Relaxed surfaces of LiHfSe2 (P-3m1)

Miller indices refer to the conventional cell with roughly a = 3.7 Å, c = 6.6 Å. A slab's termination, or an adsorbate's site, needn't be the most stable one. Unless it was free, the lattice is the bulk crystal's, which may come from another functional.

A (0001) slab (4 Hf, 4 Li and 8 Se atoms), relaxed in RPBE:
16
Lattice="3.7548 0 0 0 6.5036 0 0 0 28.5134" pbc="T T F"
Li 0 6.488 7.979
Se 0 2.169 9.179
Se 1.877 5.411 9.226
Hf 1.877 3.19 10.841
Hf 0 0.057 10.922
Se 0 4.325 12.5
Se 1.877 1.096 12.589
Li 1.877 3.289 14.238
Li 0 6.467 14.276
Se 0 2.156 15.925
Se 1.877 5.43 16.013
Hf 1.877 3.195 17.591
Hf 0 0.062 17.673
Se 1.877 1.083 19.334
Se 0 4.344 19.287
Li 1.877 3.268 20.535

A (0001) slab with H added as an adsorbate (1 H, 8 Hf, 8 Li and 16 Se atoms), relaxed in RPBE with the first 18 atoms held:
33
Lattice="3.7548 6.5036 0 -3.7548 6.5036 0 0 0 28.5134" pbc="T T F"
Li 0 6.488 6.729
Li 0 12.991 6.729
Se 0 2.169 7.929
Se 0 8.673 7.929
Se -1.877 5.411 7.976
Se 1.877 5.411 7.976
Hf -1.877 9.694 9.591
Hf 1.877 9.694 9.591
Hf 0 0.057 9.672
Hf 0 6.56 9.672
Se 0 4.325 11.25
Se -1.877 7.6 11.339
Se 1.877 7.6 11.339
Se 0 10.829 11.25
Li -1.877 3.289 12.988
Li 1.877 3.289 12.988
Li 0 6.467 13.026
Li 0 12.97 13.026
Se -0.011 2.177 14.719
Se -1.878 5.419 14.749
Se 1.872 5.427 14.744
Se 0.002 8.67 14.733
Hf 0.004 0.036 16.404
Hf 1.867 3.235 16.395
Hf -0.005 6.518 16.432
Hf 1.878 9.74 16.424
Se -0.006 4.338 18.047
Se -1.884 7.585 18.034
Se -0.009 10.867 18.002
Se 1.886 7.573 18.053
Li 1.83 3.219 19.704
Li 0.718 9.066 19.855
H -0.675 9.321 20.837

A (0001) slab with H added as an adsorbate (1 H, 8 Hf, 8 Li and 16 Se atoms), relaxed in RPBE with the first 18 atoms held:
33
Lattice="3.7548 6.5036 0 -3.7548 6.5036 0 0 0 28.5134" pbc="T T F"
Li 0 6.488 6.729
Li 0 12.991 6.729
Se 0 2.169 7.929
Se 0 8.673 7.929
Se -1.877 5.411 7.976
Se 1.877 5.411 7.976
Hf -1.877 9.694 9.591
Hf 1.877 9.694 9.591
Hf 0 0.057 9.672
Hf 0 6.56 9.672
Se 0 4.325 11.25
Se -1.877 7.6 11.339
Se 1.877 7.6 11.339
Se 0 10.829 11.25
Li -1.877 3.289 12.988
Li 1.877 3.289 12.988
Li 0 6.467 13.026
Li 0 12.97 13.026
Se 0 2.172 14.419
Se 0 8.664 14.751
Se -1.881 5.43 14.86
Se 1.881 5.43 14.86
Hf -1.702 3.082 16.362
Hf 1.702 3.082 16.362
Hf 0 0.274 16.462
Hf 0 6.585 16.462
H 0 2.18 16.91
Se 0 10.851 17.859
Se 0 4.411 18.158
Se -1.814 7.561 18.224
Se 1.814 7.561 18.224
Li -1.781 9.844 19.275
Li 1.781 9.844 19.275

A (0001) slab (8 Hf, 8 Li and 16 Se atoms), relaxed in RPBE with the first 18 atoms held:
32
Lattice="3.7548 6.5036 0 -3.7548 6.5036 0 0 0 28.5134" pbc="T T F"
Li 0 6.488 6.729
Li 0 12.991 6.729
Se 0 2.169 7.929
Se 0 8.673 7.929
Se -1.877 5.411 7.976
Se 1.877 5.411 7.976
Hf -1.877 9.694 9.591
Hf 1.877 9.694 9.591
Hf 0 0.057 9.672
Hf 0 6.56 9.672
Se 0 4.325 11.25
Se -1.877 7.6 11.339
Se 1.877 7.6 11.339
Se 0 10.829 11.25
Li -1.877 3.289 12.988
Li 1.877 3.289 12.988
Li 0 6.467 13.026
Li 0 12.97 13.026
Se -0.017 2.164 14.719
Se -1.86 5.4 14.745
Se 1.873 5.432 14.736
Se -0.007 8.675 14.686
Hf -3.72 6.508 16.379
Hf -0.012 6.574 16.406
Hf -1.871 9.729 16.352
Hf 1.827 9.707 16.407
Se -0.071 4.374 17.969
Se 1.985 7.511 18.041
Se -1.93 7.604 18.137
Se -0.038 10.874 18.102
Li 0.147 8.589 18.892
Li 1.614 3.422 19.331

A (0001) slab with S added as an adsorbate (8 Hf, 8 Li, 1 S and 16 Se atoms), relaxed in RPBE with the first 18 atoms held:
33
Lattice="3.7548 6.5036 0 -3.7548 6.5036 0 0 0 28.5134" pbc="T T F"
Li 0 6.488 6.729
Li 0 12.991 6.729
Se 0 2.169 7.929
Se 0 8.673 7.929
Se -1.877 5.411 7.976
Se 1.877 5.411 7.976
Hf -1.877 9.694 9.591
Hf 1.877 9.694 9.591
Hf 0 0.057 9.672
Hf 0 6.56 9.672
Se 0 4.325 11.25
Se -1.877 7.6 11.339
Se 1.877 7.6 11.339
Se 0 10.829 11.25
Li -1.877 3.289 12.988
Li 1.877 3.289 12.988
Li 0 6.467 13.026
Li 0 12.97 13.026
Se -1.858 5.432 14.719
Se 1.858 5.432 14.719
Se 0 8.648 14.699
Se 0 2.174 14.76
Hf 0 6.518 16.438
Hf -1.802 9.78 16.397
Hf 1.802 9.78 16.397
Hf 0 12.959 16.406
Se 0 4.315 18.033
Se -1.888 7.581 18.011
Se 1.888 7.581 18.011
Se 0 10.856 18.046
Li -1.814 9.608 19.719
Li 1.814 9.608 19.719
S 0 10.64 20.607

A (0001) slab (8 Hf, 8 Li and 16 Se atoms), relaxed in RPBE with the first 18 atoms held:
32
Lattice="3.7548 6.5036 0 -3.7548 6.5036 0 0 0 28.5134" pbc="T T F"
Li 0 6.488 6.729
Li 0 12.991 6.729
Se 0 2.169 7.929
Se 0 8.673 7.929
Se -1.877 5.411 7.976
Se 1.877 5.411 7.976
Hf -1.877 9.694 9.591
Hf 1.877 9.694 9.591
Hf 0 0.057 9.672
Hf 0 6.56 9.672
Se 0 4.325 11.25
Se -1.877 7.6 11.339
Se 1.877 7.6 11.339
Se 0 10.829 11.25
Li -1.877 3.289 12.988
Li 1.877 3.289 12.988
Li 0 6.467 13.026
Li 0 12.97 13.026
Se 0 2.157 14.674
Se 0 8.66 14.674
Se -1.877 5.431 14.763
Se 1.877 5.431 14.763
Hf -1.878 9.697 16.339
Hf 1.878 9.697 16.339
Hf 0 0.064 16.424
Hf 0 6.568 16.425
Se 0 4.345 18.036
Se 0 10.849 18.035
Se -1.878 7.587 18.085
Se 1.878 7.587 18.085
Li -1.878 3.273 19.283
Li 1.878 3.273 19.283
